Relaxed surfaces of SrLa3Y3HfO12 (P1)

Miller indices refer to the conventional cell with roughly a = 5.8 Å, b = 6.0 Å, c = 8.4 Å, alpha = 90.0°, beta = 89.9°, gamma = 90.0°. A slab's termination, or an adsorbate's site, needn't be the most stable one. Unless it was free, the lattice is the bulk crystal's, which may come from another functional.

A (100) slab (2 Hf, 6 La, 24 O, 2 Sr and 6 Y atoms), relaxed in r2SCAN with the first 16 atoms held:
40
Lattice="6.0407 0 0 0.0544 8.427 0 0 0 26.79" pbc="T T F"
O 3.299 4.329 11.3
La 0.31 0.069 11.877
Y 3.031 2.136 11.964
Sr 5.841 4.273 11.99
Hf 3.088 6.334 11.977
O 2.832 8.32 12.619
O 1.083 2.433 12.964
O 1.405 5.842 13.118
O 4.214 5.849 13.672
O 4.035 2.559 13.895
O 5.766 8.405 14.142
Y 6.037 2.121 14.849
La 2.758 4.276 14.823
Y 0.052 6.322 14.868
La 3.327 0.026 14.983
O 0.408 4.219 15.459
O 3.751 2.237 8.198
O 3.784 6.212 8.271
O 0.464 8.392 8.311
La 2.711 0.029 8.835
Y 5.808 2.035 8.962
La 2.811 4.215 8.987
Y 5.812 6.403 9.036
O 0.383 4.238 9.074
O 1.705 1.625 10.199
O 1.78 6.802 10.383
O 4.902 1.629 10.839
O 4.888 6.766 10.965
O 2.023 6.702 15.94
O 1.897 1.626 15.952
O 4.68 1.511 16.621
O 4.72 6.717 16.633
O 3.205 4.338 17.591
Hf 2.804 6.395 17.714
Y 2.742 2.011 17.845
Sr 5.876 4.239 17.844
La 5.72 0.015 18.098
O 1.012 6.334 18.538
O 3.352 8.248 18.463
O 0.749 2.037 18.653

A (112) slab (4 Hf, 12 La, 48 O, 4 Sr and 12 Y atoms), relaxed in r2SCAN with the first 32 atoms held:
80
Lattice="8.4068 0 0 -0.2208 11.8838 0 0 0 27.2944" pbc="T T F"
O 5.603 6.605 11.588
O 1.406 1.458 11.93
O 5.601 0.052 11.974
La 5.386 3.968 12.022
Y 7.721 0.816 12.136
Sr 1.165 3.885 12.096
Y 3.413 6.726 12.15
Y 3.5 0.796 12.172
Hf 7.606 6.705 12.184
La 5.721 9.628 12.311
La 1.389 9.511 12.372
O 1.224 6.806 12.805
O 3.686 8.732 13.087
O 7.977 10.752 13.182
O 7.234 4.952 13.262
O 4.157 2.556 13.511
O 6.977 7.916 13.783
O 2.657 11.511 13.951
O 7.593 1.795 14.128
O 3.858 5.511 14.065
O 1.533 3.64 14.569
O 5.522 10.376 14.912
La 1.316 1.003 15.003
O 1.31 8.971 14.956
Sr 5.502 0.92 15.078
Y 7.75 3.761 15.132
Y 3.43 9.735 15.117
Hf 3.536 3.741 15.165
Y 7.616 9.714 15.154
La 1.652 6.663 15.293
La 5.726 6.546 15.354
O 5.561 3.841 15.787
O 7.071 1.833 8.224
O 3.027 5.869 8.261
O 7.44 7.552 8.33
O 3.29 11.622 8.397
O 1.322 9.409 8.698
La 1.196 6.917 9.043
Sr 5.253 6.818 9.099
O 1.325 3.129 9.195
Y 7.529 3.649 9.222
Y 3.385 3.968 9.203
Y 7.554 9.494 9.19
La 5.655 0.632 9.335
La 1.539 0.874 9.371
Hf 3.17 9.888 9.366
O 5.516 4.429 9.468
O 5.266 9.715 9.573
O 7.783 11.576 10.11
O 3.877 1.924 10.262
O 2.95 8.031 10.392
O 8.286 5.559 10.599
O 2.613 10.904 10.953
O 7.122 2.67 11.102
O 3.205 4.769 11.203
O 7.853 8.553 11.173
O 8.022 5.723 16.175
O 3.835 7.772 16.216
O 3.204 1.985 16.257
O -0.161 11.48 16.402
O 2.848 4.963 16.773
O 6.924 8.405 16.921
O 8.116 2.495 17.048
O 3.344 10.888 17.153
Hf 7.99 0.545 18.046
O 5.914 0.853 17.951
O 5.585 5.965 17.953
O 1.397 7.32 18.012
La 5.462 9.887 18.004
Y 3.624 1.014 18.134
Y 7.755 6.623 18.114
La 1.507 3.582 18.224
La 5.937 3.671 18.185
Y 3.564 6.852 18.151
Sr 1.5 9.716 18.29
O 1.445 1.077 18.687
O 3.834 3.034 18.962
O 8.026 4.634 19.037
O 7.564 10.705 18.975
O 3.923 8.735 19.102

A (001) slab (2 Hf, 6 La, 24 O, 2 Sr and 6 Y atoms), relaxed in r2SCAN with the first 16 atoms held:
40
Lattice="5.852 0 0 0.0051 6.0407 0 0 0 30.8326" pbc="T T F"
La 4.3 0.36 12.093
La 1.557 3.375 12.054
O 2.605 1.859 13.505
O 3.201 4.857 13.492
Y 1.417 0.045 14.148
Y 4.387 3.081 14.159
O 5.384 1.133 14.458
O 0.466 4.084 14.586
O 2.025 0.456 16.247
La 1.391 2.807 16.303
Sr 4.412 5.892 16.296
O 3.72 3.35 16.352
O 5.535 1.455 17.867
O 0.239 4.263 17.875
Y 1.431 0.1 18.349
Hf 4.395 3.139 18.358
O 1.996 0.494 7.735
O 3.726 3.376 7.893
La 1.602 2.687 7.957
Sr 4.269 5.795 7.968
O 5.514 1.395 9.332
O 0.265 4.214 9.298
Y 1.401 0.027 9.862
Hf 4.443 3.096 9.86
O 2.633 2.015 10.204
O 3.33 4.904 10.289
O 5.028 2.829 11.817
O 0.719 5.75 11.916
O 2.668 2.006 18.694
O 3.296 4.896 18.742
O 4.961 2.919 20.322
O 0.793 5.89 20.419
La 4.275 0.358 20.586
La 1.546 3.399 20.575
O 2.675 1.787 21.86
O 3.123 4.807 21.88
Y 1.332 0.099 22.524
Y 4.459 3.124 22.505
O 5.331 1.138 22.654
O 0.464 4.137 22.666

A (010) slab (2 Hf, 6 La, 24 O, 2 Sr and 6 Y atoms), relaxed in r2SCAN with the first 16 atoms held:
40
Lattice="5.852 0 0 0.0101 8.4272 0 0 0 27.2887" pbc="T T F"
O 0.738 8.404 11.731
Sr 4.432 4.112 11.834
Y 1.442 6.258 12.042
Y 1.456 2.058 12.07
O 2.05 4.157 12.439
La 4.325 8.312 12.371
O 5.409 5.942 13.128
O 5.56 2.531 13.428
O 2.738 1.557 13.926
O 2.631 6.89 13.861
O 5.059 0.044 14.839
La 1.416 4.086 14.79
Hf 4.42 2.029 15.109
Y 4.412 6.228 15.078
O 3.745 4.034 15.333
La 1.582 8.332 15.386
O 2.352 6.38 8.073
O 2.551 1.823 8.236
O 5.02 0.101 8.767
La 1.61 4.195 8.778
Y 4.31 6.372 9.039
Hf 4.278 1.976 9.232
O 3.902 4.077 9.196
La 1.49 8.308 9.223
O 0.296 2.534 10.05
O 0.383 5.794 10.014
O 3.222 6.917 10.763
O 3.381 1.617 10.914
O 0.502 5.813 16.03
O 0.31 2.464 16.149
O 3.216 1.506 16.714
O 3.145 6.874 16.784
O 0.938 8.348 17.766
Sr 4.349 4.078 18.01
Y 1.335 6.126 18.018
Y 1.294 2.108 18.077
O 2.014 4.111 18.35
La 4.503 8.321 18.267
O 5.218 6.218 18.875
O 5.219 2 18.97

A (-112) slab (4 Hf, 12 La, 48 O, 4 Sr and 12 Y atoms), relaxed in r2SCAN with the first 32 atoms held:
80
Lattice="8.414 0 0 -0.2347 11.8685 0 0 0 27.2711" pbc="T T F"
O 2.996 11.202 11.57
La 3.22 2.082 11.952
La 7.548 2.148 12.074
Y 0.893 5.218 12.179
Y 5.06 5.197 12.174
Y 0.769 11.118 12.179
Hf 5.014 11.133 12.181
O 7.19 4.451 12.336
La 2.684 8.318 12.261
Sr 7.002 8.329 12.281
O 2.958 6.005 12.368
O 7.002 11.096 12.831
O 4.696 9.264 13.146
O 1.342 1.167 13.377
O 0.189 6.889 13.441
O 4.336 3.478 13.485
O 1.438 9.751 13.786
O 4.833 0.317 13.941
O 1.169 4.083 14.218
O 5.417 6.232 14.15
O 7.305 2.292 14.553
La 7.293 5.04 14.935
La 3.208 5.106 15.057
Hf 0.908 2.223 15.164
Y 5.077 2.208 15.162
Y 0.72 8.155 15.157
Y 4.967 8.176 15.162
La 6.758 11.277 15.245
O 2.85 7.41 15.319
Sr 2.662 11.287 15.264
O 7.031 8.963 15.351
O 2.896 2.186 15.814
O 5.492 0.132 8.249
O 5.292 5.963 8.25
O 0.996 4.303 8.253
O 1.149 10.207 8.437
O 7.353 8.443 8.699
La 7.339 5.221 9.091
La 7.144 10.961 9.061
Y 5.187 2.127 9.23
Y 0.978 2.39 9.171
Sr 2.937 5.377 9.232
Y 5.242 7.883 9.193
La 3.223 11.044 9.167
O 3.011 1.452 9.297
Hf 0.874 8.396 9.323
O 7.197 2.897 9.394
O 2.972 8.199 9.493
O 0.734 6.474 10.161
O 0.215 0.502 10.409
O 5.402 10.009 10.373
O 4.354 3.777 10.496
O 5.803 6.822 10.883
O 5.484 1.073 11.142
O 1.253 3.237 11.123
O 0.591 9.216 11.057
O 0.606 0.398 16.1
O 5.325 4.166 16.199
O 4.54 10.05 16.213
O -0.041 6.444 16.374
O 5.837 0.895 16.786
O 0.47 3.397 16.847
O 1.344 9.449 16.945
O 5.185 6.935 17.148
O 2.924 5.276 17.735
Hf 5.036 4.973 17.976
La 2.907 8.001 17.96
O 3.074 0.03 18.07
Y 0.614 5.377 18.094
La 7.048 8.178 18.085
O 7.058 10.482 18.098
Y 4.843 10.988 18.1
Y 0.673 11.304 18.078
La 2.652 2.291 18.219
Sr 7.097 2.386 18.298
O 6.924 5.04 18.629
O 4.687 3.236 18.883
O 0.724 7.344 18.938
O 4.613 9.028 18.991
O 0.723 1.38 19.065

A (1-12) slab (4 Hf, 12 La, 48 O, 4 Sr and 12 Y atoms), relaxed in r2SCAN with the first 31 atoms held:
80
Lattice="8.414 0 0 0.2988 11.9323 0 0 0 27.1685" pbc="T T F"
O 3.148 6.593 11.417
La 3.252 3.996 12.014
O 2.928 0.135 12.129
Y 5.109 0.786 12.149
La 7.581 3.874 12.08
Hf 0.94 0.784 12.164
O 7.337 1.396 12.231
Y 1.019 6.758 12.162
Y 5.266 6.752 12.183
Sr 7.301 9.634 12.327
La 2.983 9.654 12.317
O 7.33 6.566 12.971
O 1.375 4.784 13.204
O 0.824 10.96 13.222
O 4.994 8.772 13.265
O 4.368 2.467 13.414
O 1.736 8.133 13.754
O 4.561 5.496 13.858
O 1.201 1.736 14.021
O 5.747 11.526 14.07
O 7.222 3.619 14.384
La 3.24 0.9 15.047
La 7.325 1.022 14.981
Y 5.092 3.783 15.129
O 7.301 9.092 15.097
Y 1.068 9.744 15.116
Hf 5.313 9.742 15.131
Y 0.926 3.778 15.15
O 3.295 10.354 15.198
Sr 2.961 6.659 15.294
La 7.057 6.679 15.284
O 0.977 1.671 8.319
O 5.534 5.589 8.31
O 5.599 11.907 8.281
O 1.445 7.489 8.438
O 7.502 9.249 8.557
La 7.484 6.921 8.976
La 3.469 6.807 9.147
La 7.202 0.817 9.224
Y 1.034 3.556 9.195
Y 5.529 9.958 9.203
Sr 2.972 0.616 9.309
O 7.162 3.199 9.339
Y 1.14 9.562 9.258
Hf 5.27 3.909 9.384
O 3.178 4.334 9.368
O 3.334 9.719 9.66
O 5.665 7.815 10.232
O 4.686 2.141 10.361
O 0.228 5.415 10.447
O 0.947 11.628 10.385
O 6.116 11.071 10.903
O 5.514 4.762 11.131
O 0.783 8.66 11.12
O 1.314 2.61 11.156
O 2.991 3.609 15.937
O 5.412 1.798 16.138
O 0.685 5.763 16.184
O 4.928 7.976 16.189
O 0.362 11.468 16.332
O 5.843 5.224 16.764
O 1.607 8.389 16.914
O 5.527 10.817 16.904
O 0.3 2.511 16.982
O 2.885 0.586 17.661
Hf 0.963 6.649 17.921
La 3.241 9.913 17.895
O 3.068 6.215 18.034
Y 0.648 0.574 18.107
Y 5.056 0.966 18.082
Y 5.179 6.997 18.096
O 7.483 7.371 18.059
La 2.804 3.825 18.219
La 7.344 9.888 18.175
Sr 7.114 3.795 18.265
O 6.978 0.323 18.802
O 4.778 2.987 18.895
O 1.224 10.482 18.89
O 0.767 4.953 18.96
O 5.072 8.943 18.979

A (110) slab (3 Hf, 9 La, 36 O, 3 Sr and 9 Y atoms), relaxed in r2SCAN with the first 26 atoms held:
60
Lattice="8.4068 0 0 0.0461 8.427 0 0 0 28.2609" pbc="T T F"
Sr 1.119 4.304 11.913
O 3.815 1.513 12.025
O 6.902 2.594 12.031
O 7.188 5.883 11.981
La 1.559 0.102 12.205
O 3.812 6.846 12.152
La 5.633 0.063 12.331
O 7.931 0.018 13.387
O 1.36 2.471 13.513
O 1.487 5.881 13.833
O 4.111 4.367 13.852
Y 7.674 2.164 14.112
Y 7.704 6.365 14.145
Y 3.454 2.175 14.153
Hf 3.49 6.374 14.183
O 5.554 1.509 14.538
O 2.861 8.362 14.456
O 5.515 6.885 14.551
O 7.547 4.265 14.826
La 1.27 4.326 16.006
Sr 5.456 4.319 16.117
O 8.152 1.528 16.23
O 2.832 2.609 16.236
O 3.118 5.898 16.186
La 5.896 0.117 16.41
O 8.148 6.862 16.357
O 7.794 1.311 7.846
O 7.785 6.908 8.046
La 5.898 8.414 8.24
La 1.089 8.375 8.294
O 3.503 8.313 8.861
O 5.409 2.056 9.285
O 5.537 6.154 9.695
Y 7.54 2.259 9.855
O 8.085 4.333 9.88
Y 3.414 2.108 9.976
Hf 7.586 6.237 9.96
Y 3.428 6.339 10.045
O 1.282 1.494 10.19
O 1.231 6.862 10.321
O 7.073 8.38 10.331
O 3.287 4.214 10.549
La 5.437 4.331 11.875
La 1.485 0.079 16.657
O 3.857 0.076 17.671
O 8.371 4.355 17.939
O 5.655 2.707 17.991
O 5.762 5.896 18.032
Y 3.508 2.234 18.284
Y 3.573 6.374 18.281
Hf 7.834 6.466 18.41
O 7.231 8.377 18.41
Y 7.787 2.043 18.49
O 1.466 6.762 18.552
O 1.507 1.734 18.709
O 3.45 4.329 19.335
La 5.897 4.324 19.991
Sr 1.074 4.275 20.168
O 7.582 5.806 20.286
O 7.473 2.921 20.454

A (11-1) slab (3 Hf, 9 La, 36 O, 3 Sr and 9 Y atoms), relaxed in r2SCAN with the first 22 atoms held:
60
Lattice="8.4068 0 0 -4.0238 9.4315 0 0 0 27.3118" pbc="T T F"
O 6.884 2.407 11.577
O -1.505 5.594 11.978
O 1.487 9.34 12.125
Y 3.321 0.48 12.188
Hf 7.514 0.506 12.219
O 1.132 1.127 12.321
O 3.815 4.624 12.454
O 4.111 7.993 12.817
La 1.559 3.441 13.244
La 5.633 3.462 13.375
O 1.36 6.145 13.358
O -0.86 8.337 13.735
O 3.765 1.912 13.947
Y -0.732 6.137 14.032
Y 3.454 6.165 14.063
O 7.142 0.973 14.223
O -0.476 3.893 14.34
O 5.554 5.741 14.705
La 1.27 8.916 14.763
Sr -2.951 8.961 14.866
O 2.814 4.295 15.334
O 2.832 7.482 15.735
O 3.17 0.884 8.323
O -2.825 8.182 8.316
Y 3.422 8.072 8.559
Hf -0.808 8.315 8.611
O 1.304 8.574 8.657
O -0.64 2.435 8.8
O -0.596 6.353 9.257
La 5.519 1.614 9.466
La 1.264 1.482 9.595
O 5.368 3.995 9.553
O 3.342 6.459 9.89
Y -0.898 4.276 10.037
O 3.814 9.343 10.246
Y 3.408 4.276 10.366
O -1.213 8.626 10.534
O 3.582 2.128 10.783
O 1.24 3.931 10.785
Sr 1.122 7.018 11.035
La -2.93 7.051 10.994
O 1.425 1.728 15.879
Hf 3.415 2.434 15.924
Y -0.759 2.362 16.031
O 5.451 2.992 16.155
O -0.399 6.537 16.3
O 4.125 0.465 16.572
La 5.949 5.275 16.941
La 1.618 5.201 17.279
O -2.698 8.395 17.456
O -0.304 3.836 17.62
O 7.367 0.801 17.769
Y 3.477 7.938 17.758
O 2.98 2.896 17.869
O 4.041 5.844 17.939
Y -0.465 8.18 17.851
La 1.383 1.281 18.384
O 1.462 7.323 18.418
Sr 5.104 1.663 18.557
O 3.214 0.354 19.299

A (001) slab (4 Hf, 12 La, 48 O, 4 Sr and 12 Y atoms), relaxed in r2SCAN with the first 44 atoms held:
80
Lattice="6.0407 0 0 -0.01 11.7039 0 0 0 32.5989" pbc="T T F"
La 0.359 1.553 12.093
La 3.372 4.298 12.054
La 0.354 7.405 12.093
La 3.367 10.15 12.054
O 4.855 2.655 13.492
O 1.856 3.248 13.505
O 4.85 8.507 13.492
O 1.852 9.1 13.505
Y 0.041 4.435 14.148
Y 0.036 10.287 14.148
Y 3.08 1.468 14.159
Y 3.075 7.32 14.159
O 1.132 0.469 14.458
O 1.127 6.321 14.458
O 4.08 5.39 14.586
O 4.075 11.242 14.586
O 0.452 3.828 16.247
O 0.447 9.68 16.247
Sr 5.89 1.445 16.296
La 2.803 4.464 16.303
Sr 5.885 7.297 16.296
La 2.798 10.316 16.303
O 3.348 2.135 16.352
O 3.343 7.987 16.352
O 1.455 0.318 17.867
O 4.258 5.617 17.875
O 1.45 6.17 17.867
O 4.253 11.469 17.875
Y 0.096 4.421 18.349
Y 0.091 10.273 18.349
Hf 3.138 1.46 18.358
Hf 3.133 7.312 18.358
O 1.956 3.141 18.838
O 1.951 8.993 18.838
O 4.849 2.604 18.867
O 4.844 8.456 18.867
O 2.881 0.82 20.345
O 2.876 6.672 20.345
O 5.811 5.15 20.432
O 5.806 11.002 20.432
La 0.413 1.563 20.52
La 3.426 4.308 20.481
La 0.408 7.415 20.52
La 3.421 10.16 20.481
O 0.489 9.698 7.835
O 3.347 7.999 8.013
La 2.667 10.124 8.117
Sr 5.77 7.484 8.152
O 1.497 0.345 9.454
O 4.381 5.713 9.504
O 4.135 11.512 9.459
O 1.278 6.27 9.597
Hf 3.086 7.203 9.894
Y -0.006 10.443 9.852
Y 0.088 4.444 9.991
Hf 3.087 1.421 10.128
O 1.978 9.097 10.321
O 4.841 8.521 10.415
O 4.702 2.694 10.472
O 1.816 3.04 10.495
O 2.85 6.675 11.938
O 2.864 0.809 11.968
O 5.818 5.084 11.991
O 5.749 11.03 12.001
O 4.838 8.618 21.828
O 1.856 9.071 21.828
O 4.964 2.658 21.974
O 1.993 3.35 22.089
Y 3.135 7.331 22.45
Y 0.116 10.326 22.488
Y 3.146 1.335 22.616
Y 0.043 4.582 22.627
O 1.124 0.525 22.735
O 1.223 6.392 22.777
O 4.053 5.424 22.918
O 4.391 11.369 23.119
Sr 5.787 1.617 24.391
La 2.715 4.235 24.439
O 3.442 2.224 24.631
O 0.527 3.844 24.651
